Relaxed structures from a DFT study of Ru substituting for Co at the Σ11 (113)[1-10] symmetric tilt grain boundary in fluorite CoSi2

They can include metastable forms and reference structures, such as a clean host or a free molecule. Learned potentials proposed many of the starting structures, and made any amorphous part.

A periodic cell (Co31RuSi64), relaxed in r2SCAN:
96
Lattice="10.6311 0 0 0 10.6311 0 0 0 10.6311" pbc="T T T"
Si 1.32 1.327 1.327
Si 9.305 1.333 1.33
Si 1.318 3.996 1.334
Si 3.982 3.99 1.326
Si 6.643 3.995 1.33
Si 9.306 3.99 1.33
Si 1.319 6.634 1.33
Si 3.982 6.64 1.33
Si 6.645 6.635 1.326
Si 9.307 6.64 1.334
Si 1.32 9.302 1.33
Si 9.306 9.297 1.326
Si 3.924 1.392 1.387
Si 6.701 1.385 1.385
Si 3.925 9.238 1.385
Si 6.701 9.244 1.387
Co 2.639 -0.001 2.672
Co 7.988 -0.001 2.673
Co 5.312 2.676 2.673
Co 10.627 2.659 2.657
Co 2.652 5.315 2.658
Co 7.973 5.316 2.657
Co 5.313 7.955 2.673
Co 10.629 7.971 2.658
Si 1.318 1.337 3.991
Si 3.982 1.328 3.989
Si 6.642 1.334 3.992
Si 9.307 1.331 3.99
Si 1.324 3.984 3.984
Si 3.977 3.996 3.994
Si 6.649 3.99 3.989
Si 9.3 3.991 3.987
Si 1.324 6.645 3.988
Si 3.978 6.633 3.989
Si 6.648 6.64 3.993
Si 9.301 6.64 3.984
Si 1.321 9.293 3.99
Si 3.981 9.302 3.992
Si 6.644 9.296 3.989
Si 9.306 9.297 3.993
Co 5.313 -0.001 5.313
Co 10.628 -0.001 5.313
Co 2.651 2.659 5.312
Co 7.973 2.66 5.312
Co 5.313 5.315 5.313
Co 10.628 5.315 5.313
Co 2.653 7.969 5.313
Co 7.974 7.97 5.314
Si 1.32 1.332 6.633
Si 3.981 1.334 6.636
Si 6.644 1.327 6.634
Si 9.305 1.336 6.636
Si 1.324 3.99 6.642
Si 3.978 3.989 6.632
Si 6.647 3.996 6.637
Si 9.302 3.985 6.638
Si 1.325 6.639 6.639
Si 3.977 6.639 6.637
Si 6.649 6.633 6.632
Si 9.302 6.645 6.642
Si 1.319 9.298 6.636
Si 3.983 9.296 6.634
Si 6.644 9.301 6.637
Si 9.307 9.293 6.634
Co 2.637 -0.001 7.952
Co 7.987 -0.001 7.954
Co 5.313 2.675 7.953
Co 10.628 2.659 7.968
Co 2.653 5.314 7.969
Co 7.974 5.315 7.968
Co 5.314 7.954 7.953
Co 10.63 7.97 7.969
Si 3.925 1.386 9.239
Si 6.701 1.392 9.24
Si 3.924 9.244 9.241
Si 6.702 9.238 9.239
Si 1.319 1.333 9.3
Si 9.306 1.327 9.296
Si 1.319 3.99 9.292
Si 3.981 3.995 9.3
Si 6.644 3.99 9.296
Si 9.307 3.995 9.296
Si 1.32 6.64 9.295
Si 3.983 6.634 9.296
Si 6.643 6.639 9.3
Si 9.307 6.634 9.291
Si 1.321 9.296 9.296
Si 9.305 9.303 9.299
Ru 5.313 -0.001 10.628
Co 10.628 -0.001 10.629
Co 2.636 2.675 10.629
Co 7.987 2.674 10.628
Co 5.313 5.315 10.629
Co 10.628 5.315 10.628
Co 2.639 7.955 10.629
Co 7.989 7.955 10.628

A periodic cell (Co59RuSi120), relaxed in r2SCAN with the first 26 atoms held:
180
Lattice="9.3966 6.233 0 -5.638 6.233 0 0 0 24.167" pbc="T T T"
Si -1.751 3.025 0.036
Si 1.753 2.995 0.038
Si 3.632 9.229 0.038
Si 0.128 9.258 0.036
Si -3.774 4.719 1.103
Si 3.744 4.719 1.103
Si 0.012 4.784 1.135
Si 1.891 11.017 1.135
Si -1.89 6.442 1.382
Si 5.627 6.442 1.382
Si 0.009 0.153 1.489
Si 1.889 6.386 1.489
Si 1.903 6.186 22.574
Si 3.783 12.419 22.574
Si -1.891 6.326 22.694
Si 5.626 6.326 22.694
Co -0.003 2.228 22.853
Co 1.876 8.461 22.853
Si -3.765 4.527 23.04
Si 3.752 4.527 23.04
Si -0.001 4.692 23.037
Si 1.878 10.925 23.037
Co -3.831 6.83 24.094
Co 3.687 6.83 24.094
Co 0.06 6.886 24.142
Co 7.578 6.886 24.142
Co -1.873 4.11 2.03
Co 5.644 4.11 2.03
Co 1.87 4.046 2.054
Co 3.748 10.278 2.052
Si 1.883 1.767 2.286
Si -0.001 8.033 2.284
Si 3.761 8 2.285
Si 7.516 8.033 2.284
Si -0.013 3.494 3.288
Si 3.768 3.492 3.274
Si 1.867 9.723 3.286
Si 5.647 9.723 3.271
Co -1.875 7.445 3.45
Co 5.641 7.443 3.448
Co -0.003 1.217 3.479
Co 1.877 7.447 3.479
Si 1.878 5.194 4.046
Si 3.756 11.429 4.042
Si -1.878 5.203 4.05
Si 5.64 5.201 4.051
Si -3.754 6.882 4.717
Si -0.005 6.894 4.739
Si 3.764 6.882 4.72
Si 7.509 6.892 4.739
Co -3.761 4.632 5.243
Co -0.003 4.639 5.259
Co 3.76 4.632 5.251
Co 1.879 10.87 5.253
Si -0.007 2.332 5.548
Si -1.874 8.557 5.543
Si 1.878 8.564 5.549
Si 5.64 8.558 5.542
Si -1.887 4.063 6.431
Si 1.879 4.061 6.426
Si 5.639 4.064 6.435
Si 3.759 10.288 6.423
Co 1.876 1.749 6.719
Co 3.759 7.98 6.725
Co 0.003 7.999 6.758
Co 7.512 7.999 6.755
Si -3.775 5.737 7.237
Si 0.006 5.744 7.247
Si 3.754 5.738 7.246
Si 7.529 5.744 7.24
Si -0.003 1.189 7.938
Si -1.884 7.424 7.939
Si 1.885 7.43 7.951
Si 5.632 7.43 7.954
Co -1.897 5.188 8.488
Co 1.878 5.189 8.499
Co 5.653 5.193 8.494
Co 3.754 11.405 8.5
Si -1.898 2.893 8.73
Si 1.884 2.853 8.667
Si 0.007 9.126 8.734
Si 3.764 9.092 8.674
Si -0.106 4.609 9.64
Si -3.687 4.601 9.687
Si 3.878 4.589 9.665
Si 1.811 10.857 9.68
Co 0.002 2.313 9.979
Co -1.885 8.497 9.99
Co 5.611 8.529 10.012
Co 1.911 8.576 10.009
Si -0.044 0.057 10.483
Si 1.852 6.33 10.482
Si -1.868 6.149 10.6
Si 5.66 6.158 10.603
Ru 1.884 3.991 10.84
Co 3.763 10.254 10.768
Si 1.881 1.491 10.909
Si 3.77 7.786 10.96
Si 0.005 7.95 10.961
Si 7.51 7.955 10.961
Co 0.01 5.67 12.037
Co 7.601 5.661 12.021
Si 3.798 3.216 12.149
Co -3.832 5.627 12.082
Co 3.781 5.604 12.09
Si 2.016 9.489 12.129
Si 5.5 9.471 12.124
Si -0.034 3.252 12.152
Si 1.868 1.533 13.201
Si 0.014 7.748 13.204
Si 3.756 7.698 13.226
Si 7.529 7.758 13.2
Si 5.662 6.047 13.495
Si -1.885 6.055 13.489
Si 1.881 6.066 13.544
Si 3.754 12.344 13.591
Co -1.881 8.368 14.14
Co 1.891 8.425 14.138
Co 5.637 8.394 14.123
Co 0.002 2.195 14.159
Si -3.758 4.466 14.376
Si -0.014 4.485 14.393
Si 3.773 4.45 14.39
Si 1.881 10.71 14.381
Si -1.892 2.763 15.376
Si 1.891 2.752 15.383
Si 0.001 8.987 15.373
Si 3.77 8.988 15.381
Co -1.889 5.043 15.555
Co 1.884 5.032 15.563
Co 5.644 5.036 15.555
Co 3.76 11.265 15.576
Si 0.002 1.052 16.146
Si 1.882 7.285 16.135
Si 5.637 7.283 16.14
Si -1.88 7.282 16.156
Si -3.756 5.589 16.839
Si -0.002 5.6 16.811
Si 3.767 5.587 16.832
Si 7.516 5.602 16.82
Co 0.004 7.848 17.347
Co 3.761 7.841 17.349
Co 7.515 7.851 17.346
Co 1.881 1.61 17.357
Si -1.887 3.925 17.643
Si 1.885 3.919 17.642
Si 5.636 3.922 17.642
Si 3.764 10.148 17.646
Si -0.001 2.192 18.521
Si -1.874 8.418 18.532
Si 1.883 8.422 18.521
Si 5.639 8.417 18.532
Co 0.002 4.501 18.813
Co 1.881 10.732 18.818
Co -3.759 4.483 18.858
Co 3.761 4.483 18.853
Si -3.766 6.738 19.347
Si 0.008 6.742 19.34
Si 3.752 6.739 19.341
Si 7.524 6.742 19.339
Si -1.871 5.054 20.044
Si 1.876 5.053 20.039
Si 5.645 5.053 20.043
Si 3.754 11.287 20.043
Co -0.001 1.07 20.594
Co -1.876 7.291 20.594
Co 1.88 7.302 20.595
Co 5.64 7.29 20.594
Si 3.765 3.348 20.828
Si -0.007 3.387 20.762
Si 1.873 9.618 20.764
Si 5.643 9.58 20.829
Si 1.952 1.624 21.768
Si -0.079 7.879 21.786
Si 3.831 7.856 21.769
Si 7.437 7.878 21.787
Co 1.85 3.908 22.082
Co -1.854 3.959 22.097
Co 5.663 3.96 22.097
Co 3.729 10.141 22.084

A periodic cell (Co59RuSi120), relaxed in r2SCAN with the first 26 atoms held:
180
Lattice="9.3966 6.233 0 -5.638 6.233 0 0 0 24.167" pbc="T T T"
Si -1.751 3.025 0.036
Si 1.753 2.995 0.038
Si 3.632 9.229 0.038
Si 0.128 9.258 0.036
Si -3.774 4.719 1.103
Si 3.744 4.719 1.103
Si 0.012 4.784 1.135
Si 1.891 11.017 1.135
Si -1.89 6.442 1.382
Si 5.627 6.442 1.382
Si 0.009 0.153 1.489
Si 1.889 6.386 1.489
Si 1.903 6.186 22.574
Si 3.783 12.419 22.574
Si -1.891 6.326 22.694
Si 5.626 6.326 22.694
Co -0.003 2.228 22.853
Co 1.876 8.461 22.853
Si -3.765 4.527 23.04
Si 3.752 4.527 23.04
Si -0.001 4.692 23.037
Si 1.878 10.925 23.037
Co -3.831 6.83 24.094
Co 3.687 6.83 24.094
Co 0.06 6.886 24.142
Co 7.578 6.886 24.142
Co -1.873 4.109 2.029
Co 5.645 4.112 2.032
Co 1.87 4.047 2.054
Co 3.749 10.279 2.053
Si 1.882 1.769 2.284
Si 0.001 8.035 2.282
Si 3.766 8 2.283
Si 7.515 8.033 2.279
Si -0.013 3.496 3.287
Si 3.768 3.496 3.274
Si 1.869 9.728 3.287
Si 5.648 9.726 3.273
Co -1.874 7.447 3.445
Co 5.645 7.445 3.449
Co -0.006 1.218 3.474
Co 1.882 7.45 3.473
Si -1.878 5.204 4.047
Si 1.88 5.197 4.045
Si 3.758 11.43 4.043
Si 5.641 5.204 4.053
Si -3.755 6.88 4.703
Si -0.001 6.894 4.725
Si 3.768 6.885 4.717
Si 7.513 6.897 4.742
Co -3.758 4.634 5.247
Co -0.004 4.643 5.258
Co 3.76 4.638 5.252
Co 1.883 10.876 5.257
Si -0.014 2.337 5.539
Si -1.873 8.564 5.533
Si 1.89 8.569 5.538
Si 5.647 8.56 5.542
Si -1.884 4.071 6.439
Si 1.879 4.063 6.423
Si 5.64 4.072 6.436
Si 3.762 10.295 6.427
Co 1.865 1.745 6.694
Co 0.019 8.001 6.73
Co 3.765 7.984 6.72
Co 7.519 8.008 6.763
Si -3.769 5.737 7.245
Si 0.003 5.749 7.247
Si 7.536 5.751 7.242
Si 3.756 5.738 7.251
Si -1.882 7.403 7.853
Si 1.891 7.434 7.941
Si 0.002 1.196 7.951
Si 5.637 7.443 7.952
Co -1.887 5.189 8.51
Co 1.866 5.193 8.508
Co 5.658 5.216 8.496
Co 3.762 11.414 8.51
Si 1.811 2.882 8.637
Si -1.891 2.902 8.741
Si 0.08 9.145 8.704
Si 3.786 9.099 8.67
Si -3.679 4.605 9.714
Si -0.081 4.633 9.694
Si 3.837 4.678 9.7
Si 1.812 10.851 9.684
Co 0.004 2.348 10.008
Ru -1.906 8.533 9.994
Co 5.619 8.524 10.018
Co 1.958 8.57 9.99
Si -0.049 0.054 10.49
Si 1.871 6.296 10.495
Si 5.661 6.16 10.614
Si -1.867 6.088 10.689
Co 1.85 4.046 10.788
Co 3.767 10.249 10.776
Si 1.814 1.511 10.99
Si 3.778 7.789 10.963
Si 0.093 7.92 10.976
Si 7.516 7.958 10.972
Co 7.581 5.645 12.021
Si 0.135 3.244 12.142
Co -3.837 5.571 12.099
Co 0.083 5.635 12.068
Co 3.68 5.626 12.079
Si 5.508 9.447 12.133
Si 2.003 9.481 12.126
Si 3.579 3.263 12.181
Si 1.857 1.458 13.246
Si 3.74 7.708 13.232
Si 0.006 7.763 13.206
Si 7.527 7.756 13.203
Si -1.871 6.042 13.482
Si 5.64 6.04 13.479
Si 1.867 6.103 13.605
Si 3.739 12.324 13.595
Co -1.893 8.379 14.137
Co 5.627 8.367 14.131
Co -0.002 2.196 14.162
Co 1.886 8.441 14.156
Si -3.764 4.446 14.382
Si -0.004 4.48 14.386
Si 3.755 4.456 14.4
Si 1.87 10.716 14.384
Si -1.896 2.759 15.371
Si 1.881 2.757 15.394
Si -0.013 8.992 15.376
Si 3.769 8.989 15.389
Co -1.889 5.039 15.548
Co 1.88 5.034 15.591
Co 5.631 5.04 15.551
Co 3.755 11.263 15.585
Si 1.877 7.288 16.147
Si -0.003 1.05 16.151
Si -1.885 7.281 16.152
Si 5.633 7.281 16.152
Si -3.757 5.588 16.839
Si -0.011 5.601 16.817
Si 3.763 5.589 16.847
Si 7.507 5.6 16.82
Co -0.004 7.851 17.348
Co 7.512 7.851 17.347
Co 1.877 1.608 17.361
Co 3.758 7.843 17.358
Si -1.887 3.925 17.642
Si 5.63 3.924 17.643
Si 1.882 3.915 17.654
Si 3.761 10.149 17.652
Si -0.005 2.191 18.524
Si -1.879 8.417 18.535
Si 1.877 8.424 18.524
Si 5.638 8.417 18.536
Co -0.003 4.501 18.818
Co 1.876 10.734 18.819
Co -3.759 4.482 18.858
Co 3.759 4.481 18.861
Si -3.768 6.737 19.348
Si 0.006 6.743 19.341
Si 3.75 6.738 19.346
Si 7.523 6.743 19.34
Si -1.875 5.053 20.046
Si 1.873 5.054 20.042
Si 5.643 5.054 20.048
Si 3.752 11.287 20.042
Co -0.002 1.069 20.596
Co -1.877 7.289 20.596
Co 1.878 7.302 20.596
Co 5.639 7.29 20.596
Si 3.764 3.345 20.832
Si -0.008 3.386 20.764
Si 1.871 9.619 20.765
Si 5.643 9.58 20.83
Si 1.95 1.624 21.768
Si -0.08 7.878 21.787
Si 3.83 7.857 21.77
Si 7.437 7.878 21.787
Co 1.85 3.908 22.083
Co -1.854 3.959 22.098
Co 5.663 3.959 22.099
Co 3.729 10.141 22.084

A periodic cell (Co59RuSi120), relaxed in r2SCAN with the first 26 atoms held:
180
Lattice="9.3966 6.233 0 -5.638 6.233 0 0 0 24.167" pbc="T T T"
Si -1.751 3.025 0.036
Si 1.753 2.995 0.038
Si 3.632 9.229 0.038
Si 0.128 9.258 0.036
Si -3.774 4.719 1.103
Si 3.744 4.719 1.103
Si 0.012 4.784 1.135
Si 1.891 11.017 1.135
Si -1.89 6.442 1.382
Si 5.627 6.442 1.382
Si 0.009 0.153 1.489
Si 1.889 6.386 1.489
Si 1.903 6.186 22.574
Si 3.783 12.419 22.574
Si -1.891 6.326 22.694
Si 5.626 6.326 22.694
Co -0.003 2.228 22.853
Co 1.876 8.461 22.853
Si -3.765 4.527 23.04
Si 3.752 4.527 23.04
Si -0.001 4.692 23.037
Si 1.878 10.925 23.037
Co -3.831 6.83 24.094
Co 3.687 6.83 24.094
Co 0.06 6.886 24.142
Co 7.578 6.886 24.142
Co -1.873 4.107 2.029
Co 5.644 4.106 2.027
Co 1.87 4.043 2.051
Co 3.749 10.276 2.051
Si 1.883 1.764 2.287
Si -0.001 8.03 2.284
Si 3.762 7.997 2.285
Si 7.517 8.03 2.283
Si -0.012 3.485 3.285
Si 3.769 3.481 3.267
Si 1.867 9.716 3.282
Si 5.648 9.716 3.269
Co -1.874 7.435 3.448
Co 5.643 7.437 3.447
Co -0.002 1.209 3.479
Co 1.877 7.441 3.478
Si 1.878 5.185 4.043
Si 5.641 5.193 4.047
Si 3.758 11.42 4.043
Si -1.877 5.192 4.051
Si -3.752 6.869 4.713
Si -0.005 6.881 4.736
Si 3.765 6.867 4.711
Si 7.511 6.881 4.736
Co -3.756 4.618 5.243
Co 3.761 4.616 5.239
Co 1.877 10.858 5.25
Co -0.001 4.626 5.255
Si -0.004 2.319 5.548
Si -1.872 8.545 5.539
Si 5.644 8.545 5.538
Si 1.875 8.552 5.546
Si -1.881 4.047 6.431
Si 1.882 4.037 6.415
Si 5.636 4.044 6.427
Si 3.758 10.27 6.413
Co 1.882 1.73 6.715
Co 3.761 7.96 6.712
Co 0 7.98 6.756
Co 7.515 7.983 6.755
Si -3.766 5.72 7.238
Si 0.01 5.723 7.247
Si 3.757 5.718 7.231
Si 7.523 5.725 7.238
Si 0.005 1.172 7.933
Si -1.884 7.406 7.942
Si 1.887 7.402 7.934
Si 5.632 7.404 7.939
Co 1.891 5.15 8.487
Co -1.883 5.169 8.496
Co 5.636 5.166 8.489
Co 3.754 11.386 8.483
Si 1.891 2.836 8.662
Si -1.887 2.881 8.73
Si -0.001 9.109 8.727
Si 3.769 9.072 8.656
Si -3.687 4.575 9.675
Si -0.062 4.597 9.655
Si 3.844 4.573 9.679
Si 1.806 10.828 9.659
Co 0.025 2.316 9.972
Co -1.899 8.489 10.005
Co 1.918 8.543 9.976
Co 5.612 8.492 9.994
Si 1.873 6.267 10.454
Si 9.364 6.267 10.456
Si -1.864 6.145 10.567
Si 5.651 6.127 10.59
Co 3.746 10.214 10.739
Co 1.902 3.985 10.753
Si 1.868 1.533 10.932
Si 3.763 7.759 10.941
Si 0.021 7.936 10.938
Si 7.524 7.924 10.939
Co 0.115 5.594 11.937
Co -3.864 5.537 11.979
Co 7.579 5.625 11.994
Si 0.15 3.209 12.102
Si 3.653 3.204 12.102
Co 3.719 5.558 12.065
Si 5.495 9.423 12.096
Si 2.003 9.459 12.113
Si 1.762 1.383 13.184
Si -1.868 5.884 13.209
Si 0.119 7.681 13.156
Si 3.772 7.673 13.207
Si 7.509 7.747 13.172
Si 5.655 6.019 13.471
Si 1.913 6.051 13.555
Si 3.7 12.302 13.56
Co -0.041 2.205 14.137
Co 1.938 8.416 14.137
Co 5.636 8.385 14.112
Ru -1.883 8.15 14.178
Si -3.78 4.459 14.333
Si 0.004 4.48 14.34
Si 3.771 4.406 14.389
Si 1.875 10.687 14.381
Si -1.907 2.835 15.336
Si 1.805 2.753 15.413
Co -1.892 5.203 15.421
Si 0.081 8.98 15.401
Si 3.788 8.987 15.381
Co 5.643 5.032 15.545
Co 1.878 5.028 15.561
Co 3.757 11.27 15.567
Si -0.014 1.064 16.141
Si 5.637 7.285 16.129
Si 1.895 7.284 16.151
Si -1.886 7.303 16.368
Si -3.779 5.607 16.831
Si 0.01 5.616 16.806
Si 3.769 5.585 16.828
Si 7.511 5.633 16.82
Co 7.507 7.916 17.314
Co 1.843 1.622 17.407
Co 3.772 7.845 17.352
Co 0.029 7.856 17.399
Si 5.639 3.933 17.647
Si -1.892 3.981 17.602
Si 3.763 10.156 17.641
Si 1.88 3.93 17.652
Si -0.03 2.21 18.538
Si 1.908 8.437 18.538
Si 5.638 8.427 18.532
Si -1.878 8.442 18.576
Co -3.755 4.494 18.842
Co -0.013 4.519 18.801
Co 1.884 10.751 18.812
Co 3.76 4.494 18.856
Si 3.756 6.747 19.348
Si 7.52 6.762 19.313
Si -3.778 6.741 19.375
Si 0.012 6.75 19.374
Si -1.877 5.06 20.047
Si 1.871 5.059 20.038
Si 5.648 5.063 20.043
Si 3.754 11.296 20.039
Co -0.013 1.077 20.6
Co -1.881 7.297 20.607
Co 1.886 7.305 20.602
Co 5.645 7.298 20.592
Si -0.014 3.399 20.759
Si 3.765 3.36 20.837
Si 1.875 9.628 20.763
Si 5.644 9.59 20.821
Si 1.948 1.628 21.777
Si -0.079 7.883 21.793
Si 3.836 7.859 21.772
Si 7.434 7.882 21.792
Co 1.848 3.912 22.079
Co -1.854 3.962 22.098
Co 5.663 3.964 22.095
Co 3.73 10.144 22.081

A periodic cell (Co59RuSi120), relaxed in r2SCAN with the first 26 atoms held:
180
Lattice="9.3966 6.233 0 -5.638 6.233 0 0 0 24.167" pbc="T T T"
Si -1.751 3.025 0.036
Si 1.753 2.995 0.038
Si 3.632 9.229 0.038
Si 0.128 9.258 0.036
Si -3.774 4.719 1.103
Si 3.744 4.719 1.103
Si 0.012 4.784 1.135
Si 1.891 11.017 1.135
Si -1.89 6.442 1.382
Si 5.627 6.442 1.382
Si 0.009 0.153 1.489
Si 1.889 6.386 1.489
Si 1.903 6.186 22.574
Si 3.783 12.419 22.574
Si -1.891 6.326 22.694
Si 5.626 6.326 22.694
Co -0.003 2.228 22.853
Co 1.876 8.461 22.853
Si -3.765 4.527 23.04
Si 3.752 4.527 23.04
Si -0.001 4.692 23.037
Si 1.878 10.925 23.037
Co -3.831 6.83 24.094
Co 3.687 6.83 24.094
Co 0.06 6.886 24.142
Co 7.578 6.886 24.142
Co -1.874 4.11 2.027
Co 5.646 4.11 2.027
Co 1.869 4.046 2.051
Co 3.749 10.28 2.056
Si 1.881 1.767 2.282
Si -0.001 8.034 2.282
Si 3.761 8.001 2.285
Si 7.517 8.035 2.281
Si -0.015 3.489 3.28
Si 3.77 3.488 3.261
Si 1.866 9.733 3.29
Si 5.649 9.73 3.275
Co -1.877 7.444 3.446
Co 5.646 7.449 3.449
Co -0.003 1.216 3.478
Co 1.875 7.453 3.481
Si -1.883 5.205 4.043
Si 1.874 5.199 4.04
Si 5.648 5.209 4.042
Si 3.758 11.429 4.047
Si -3.754 6.881 4.71
Si -0.009 6.898 4.745
Si 3.766 6.892 4.719
Si 7.513 6.901 4.745
Co -0.016 4.635 5.241
Co 3.769 4.636 5.22
Co -3.753 4.64 5.253
Co 1.878 10.884 5.265
Si -0.007 2.33 5.55
Si -1.885 8.565 5.533
Si 1.873 8.577 5.542
Si 5.662 8.569 5.537
Si 1.881 4.024 6.358
Si -1.881 4.066 6.447
Si 5.631 4.086 6.441
Si 3.761 10.32 6.434
Co 1.877 1.728 6.716
Co -0.02 8.036 6.748
Co 3.778 8.027 6.704
Co 7.519 8.002 6.771
Si -0.039 5.777 7.2
Si 3.805 5.784 7.177
Si -3.766 5.727 7.26
Si 7.521 5.746 7.264
Si 1.884 7.52 7.898
Si 0.001 1.192 7.957
Si -1.884 7.43 7.956
Si 5.634 7.44 7.959
Co -1.882 5.191 8.521
Ru 1.896 5.186 8.539
Co 5.628 5.196 8.521
Co 3.754 11.413 8.52
Si 1.891 2.788 8.689
Si -1.881 2.898 8.749
Si -0.017 9.132 8.748
Si 3.768 9.097 8.682
Si -3.684 4.6 9.707
Si 1.805 10.846 9.69
Si -0.122 4.607 9.784
Si 3.898 4.569 9.821
Co 0.025 2.321 10.018
Co -1.902 8.49 10.04
Co 5.615 8.518 10.022
Co 1.903 8.553 10.009
Si -0.03 0.052 10.511
Si -1.88 6.146 10.642
Si 5.66 6.159 10.63
Si 1.862 6.28 10.653
Co 1.881 3.968 10.835
Co 3.76 10.246 10.778
Si 1.874 1.543 10.98
Si 3.764 7.795 10.972
Si 0.007 7.94 10.977
Si 7.519 7.945 10.971
Co 7.585 5.649 12.026
Co -3.823 5.595 12.078
Co 0.054 5.629 12.076
Co 3.712 5.578 12.107
Si 2.002 9.484 12.133
Si 5.511 9.456 12.132
Si 0.104 3.233 12.152
Si 3.646 3.202 12.151
Si 1.865 1.459 13.247
Si 3.752 7.698 13.236
Si 0.009 7.759 13.21
Si 7.531 7.758 13.204
Si -1.876 6.035 13.498
Si 5.653 6.039 13.495
Si 1.873 6.094 13.6
Si 3.744 12.322 13.59
Co -1.887 8.363 14.142
Co 1.889 8.43 14.148
Co 5.634 8.375 14.131
Co 0.005 2.189 14.162
Si -3.76 4.447 14.389
Si 3.761 4.442 14.395
Si -0.005 4.474 14.395
Si 1.876 10.708 14.389
Si -1.89 2.755 15.376
Si 1.888 2.753 15.392
Si -0.007 8.987 15.375
Si 3.77 8.986 15.387
Co -1.888 5.033 15.559
Co 1.882 5.028 15.586
Co 5.636 5.033 15.557
Co 3.76 11.261 15.582
Si 1.881 7.283 16.145
Si 5.636 7.276 16.15
Si 0.001 1.047 16.153
Si -1.881 7.274 16.16
Si -3.756 5.585 16.844
Si -0.006 5.597 16.819
Si 3.765 5.585 16.841
Si 7.512 5.597 16.821
Co 0.001 7.847 17.348
Co 7.514 7.846 17.349
Co 1.88 1.607 17.361
Co 3.761 7.841 17.355
Si -1.886 3.919 17.647
Si 5.633 3.92 17.645
Si 1.884 3.913 17.653
Si 3.763 10.146 17.651
Si -0.002 2.189 18.525
Si -1.876 8.416 18.536
Si 1.88 8.421 18.523
Si 5.64 8.415 18.535
Co -0.001 4.498 18.819
Co 1.879 10.73 18.82
Co -3.758 4.479 18.861
Co 3.761 4.48 18.86
Si -3.767 6.735 19.349
Si 0.007 6.74 19.342
Si 3.751 6.736 19.345
Si 7.524 6.74 19.342
Si -1.873 5.052 20.047
Si 1.874 5.052 20.042
Si 5.645 5.052 20.046
Si 3.753 11.285 20.043
Co -0.001 1.068 20.596
Co -1.877 7.289 20.596
Co 1.879 7.3 20.595
Co 5.641 7.289 20.596
Si 3.765 3.345 20.831
Si -0.008 3.384 20.765
Si 1.872 9.616 20.766
Si 5.643 9.577 20.832
Si 1.951 1.623 21.769
Si -0.079 7.878 21.786
Si 3.83 7.856 21.768
Si 7.437 7.878 21.788
Co 1.85 3.908 22.084
Co -1.854 3.958 22.099
Co 5.663 3.959 22.099
Co 3.729 10.14 22.085
